Relaxed crystal structures

Tl4V2O7 (P-3m1), relaxed in r2SCAN+U:
{"group": "P-3m1", "cell": {"a": 5.957, "c": 7.735}, "sites": [["Tl", "2d", "1/3", "2/3", 0.5777], ["Tl", "2d", "1/3", "2/3", 0.0874], ["V", "2c", 0, 0, 0.2328], ["O", "1a", 0, 0, 0], ["O", "6i", 0.1557, 0.8443, 0.3015]]}

V3Mo2O13 (C2/m), relaxed in r2SCAN+U:
{"group": "I2/m", "cell": {"a": 10.749, "b": 3.849, "c": 10.842, "beta": 90.77}, "sites": [["V", "2b", 0, 0.5, 0], ["V", "4i", 0.2121, 0, 0.0503], ["Mo", "4i", 0.9535, 0, 0.2196], ["O", "2a", 0, 0, 0], ["O", "4i", 0.3545, 0, 0.08], ["O", "4i", 0.922, 0, 0.3692], ["O", "4i", 0.1701, 0.5, 0.0299], ["O", "4i", 0.9711, 0.5, 0.1792], ["O", "4i", 0.1345, 0, 0.196], ["O", "4i", 0.8064, 0, 0.1345]]}

K2Al2V2O9 (P-3m1), relaxed in r2SCAN+U:
{"group": "P-3m1", "cell": {"a": 5.712, "c": 8.433}, "sites": [["K", "2d", "1/3", "2/3", 0.1636], ["Al", "2c", 0, 0, 0.2027], ["V", "2d", "1/3", "2/3", 0.6597], ["O", "1a", 0, 0, 0], ["O", "2d", "1/3", "2/3", 0.4688], ["O", "6i", 0.1696, 0.8304, 0.7372]]}

KCrVO6 (P-1), relaxed in r2SCAN+U:
{"group": "P-1", "cell": {"a": 6.428, "b": 4.516, "c": 10.049, "alpha": 88.18, "beta": 117.32, "gamma": 88.55}, "sites": [["K", "2i", 0.2423, 0.7034, -0.003], ["V", "2i", 1.1232, 0.6864, 0.3141], ["Cr", "2i", 0.6316, -0.0221, 0.3327], ["O", "2i", 0.965, 0.7877, 0.1353], ["O", "2i", 0.4186, 0.7499, 0.3105], ["O", "2i", 0.869, 0.7748, 0.3645], ["O", "2i", 0.5454, 1.1706, 0.1779], ["O", "2i", 0.6839, 0.1943, 0.4701], ["O", "2i", 0.1251, 0.3304, 0.3194]]}

KCrO2(AsO4) (P-1), no spin, relaxed in r2SCAN+U:
{"group": "P-1", "cell": {"a": 6.73, "b": 4.554, "c": 10.501, "alpha": 80.01, "beta": 96.13, "gamma": 97.41}, "sites": [["K", "2i", 0.2665, 0.6192, 0.115], ["As", "2i", 0.8066, 0.8807, 0.1791], ["Cr", "2i", 0.6794, 0.306, 0.3646], ["O", "2i", 0.6636, 0.7259, 0.067], ["O", "2i", 0.0142, 1.0971, 0.1479], ["O", "2i", 0.8639, 0.5964, 0.313], ["O", "2i", 0.6407, 1.0674, 0.249], ["O", "2i", 0.7507, 0.1429, 0.5021], ["O", "2i", 0.4743, 0.4355, 0.366]]}

LiV2O5 (C2/m), relaxed in r2SCAN+U:
{"group": "C2/m", "cell": {"a": 11.333, "b": 3.777, "c": 9.48, "beta": 91.09}, "sites": [["Li", "4i", 0.9023, 0, 0.0726], ["V", "4i", 0.2633, 0, 0.1995], ["V", "4i", 0.5701, 0, 0.187], ["O", "4i", 0.7402, 0, 0.1434], ["O", "4i", 0.0901, 0, 0.1371], ["O", "4i", 0.4179, 0, 0.1202], ["O", "4i", 0.2797, 0, 0.3629], ["O", "4i", 0.5604, 0, 0.3502]]}

K2Tl2V2O7 (C2/m), relaxed in r2SCAN+U:
{"group": "C2/m", "cell": {"a": 13.881, "b": 5.703, "c": 5.904, "beta": 99.35}, "sites": [["K", "4i", 0.2528, 0, 0.7266], ["Tl", "4i", 0.5715, 0, 0.7519], ["V", "4i", 0.1002, 0, 0.2387], ["O", "2a", 0, 0, 0], ["O", "4i", 0.2081, 0, 0.1453], ["O", "8j", 0.0978, 0.2422, 0.4032]]}

K2Ag2V2O7 (C2/m), relaxed in r2SCAN+U:
{"group": "C2/m", "cell": {"a": 10.755, "b": 5.958, "c": 6.776, "beta": 100.08}, "sites": [["K", "4i", 0.1984, 0, 0.7222], ["Ag", "4i", 0.5379, 0, 0.7135], ["V", "4i", 0.1245, 0, 0.2153], ["O", "2a", 0, 0, 0], ["O", "4i", 0.2673, 0, 0.1402], ["O", "8j", 0.1108, 0.2293, 0.3553]]}

KTlVO4 (P-3m1), no spin, relaxed in r2SCAN+U:
{"group": "P-3m1", "cell": {"a": 5.891, "c": 7.554}, "sites": [["K", "2d", "1/3", "2/3", 0.1835], ["Tl", "1a", 0, 0, 0], ["Tl", "1b", 0, 0, 0.5], ["V", "2d", "1/3", "2/3", 0.7418], ["O", "2d", "1/3", "2/3", 0.5239], ["O", "6i", 0.174, 0.826, 0.8218]]}

Cs2V4O11 (C2/m), no spin, relaxed in r2SCAN+U:
{"group": "C2/m", "cell": {"a": 13.993, "b": 5.788, "c": 11.307, "beta": 103.22}, "sites": [["Cs", "4i", 0.3343, 0, 0.3589], ["V", "4i", 0.0458, 0, 0.1596], ["V", "4i", 0.6323, 0, 0.2992], ["O", "2a", 0, 0, 0], ["O", "8j", 0.1205, 0.2418, 0.2043], ["O", "4i", 0.9568, 0, 0.2255], ["O", "4i", 0.7398, 0, 0.3931], ["O", "4i", 0.5493, 0, 0.3782]]}

K2V4O11 (C2/m), no spin, relaxed in r2SCAN+U:
{"group": "C2/m", "cell": {"a": 12.469, "b": 5.771, "c": 11.382, "beta": 107.12}, "sites": [["K", "4i", 0.3327, 0, 0.3814], ["V", "4i", 0.047, 0, 0.1628], ["V", "4i", 0.6415, 0, 0.3119], ["O", "2a", 0, 0, 0], ["O", "8j", 0.133, 0.2404, 0.2187], ["O", "4i", 0.9427, 0, 0.2158], ["O", "4i", 0.7607, 0, 0.4205], ["O", "4i", 0.5417, 0, 0.3767]]}

KCrVO6 (P21), relaxed in r2SCAN+U:
{"group": "P2_1", "cell": {"a": 6.925, "b": 5.495, "c": 9.593, "beta": 96.59}, "sites": [["K", "2a", 0.2468, 0.304, 0.4074], ["Cr", "2a", 0.7302, 0.3028, 0.37], ["V", "2a", 0.8846, 0.3509, 0.051], ["O", "2a", 0.9327, 0.0706, -0.0339], ["O", "2a", 0.6827, 0.4525, 0.9832], ["O", "2a", 0.8837, 0.2965, 0.2312], ["O", "2a", 0.8733, 0.305, 0.5151], ["O", "2a", 0.5941, 0.0676, 0.3638], ["O", "2a", 0.596, 0.5397, 0.3601]]}

Cs2V4O11 (C2/m), no spin, relaxed in r2SCAN+U:
{"group": "C2/m", "cell": {"a": 23.543, "b": 5.73, "c": 6.038, "beta": 96.55}, "sites": [["Cs", "4i", 0.1911, 0, 0.6792], ["V", "4i", 0.0728, 0, 0.1126], ["V", "4i", 0.6522, 0, 0.0955], ["O", "2a", 0, 0, 0], ["O", "8j", 0.1089, 0.242, 0.0219], ["O", "4i", 0.0781, 0, 0.3778], ["O", "4i", 0.7057, 0, -0.0537], ["O", "4i", 0.6781, 0, 0.3573]]}

Pb3V2O8 (R-3m), relaxed in r2SCAN+U:
{"group": "R-3m", "cell": {"a": 5.702, "c": 20.125}, "sites": [["Pb", "3a", 0, 0, 0], ["Pb", "6c", 0, 0, 0.2013], ["V", "6c", 0, 0, 0.4047], ["O", "6c", 0, 0, 0.3207], ["O", "18h", 0.8357, 0.1643, 0.4331]]}

KPbVO4 (P-3m1), no spin, relaxed in r2SCAN+U:
{"group": "P-3m1", "cell": {"a": 5.91, "c": 7.538}, "sites": [["K", "2d", "1/3", "2/3", 0.1519], ["Pb", "1a", 0, 0, 0], ["Pb", "1b", 0, 0, 0.5], ["V", "2d", "1/3", "2/3", 0.6947], ["O", "2d", "1/3", "2/3", 0.4758], ["O", "6i", 0.1739, 0.8261, 0.7734]]}

KPbVO4 (Cmcm), no spin, relaxed in r2SCAN+U:
{"group": "Cmcm", "cell": {"a": 6.014, "b": 9.926, "c": 7.857}, "sites": [["K", "4c", 0, 0.3133, 0.25], ["Pb", "4a", 0, 0, 0], ["V", "4c", 0, 0.6556, 0.25], ["O", "8f", 0, 0.2438, 0.5764], ["O", "8g", 0.2359, 0.5534, 0.25]]}
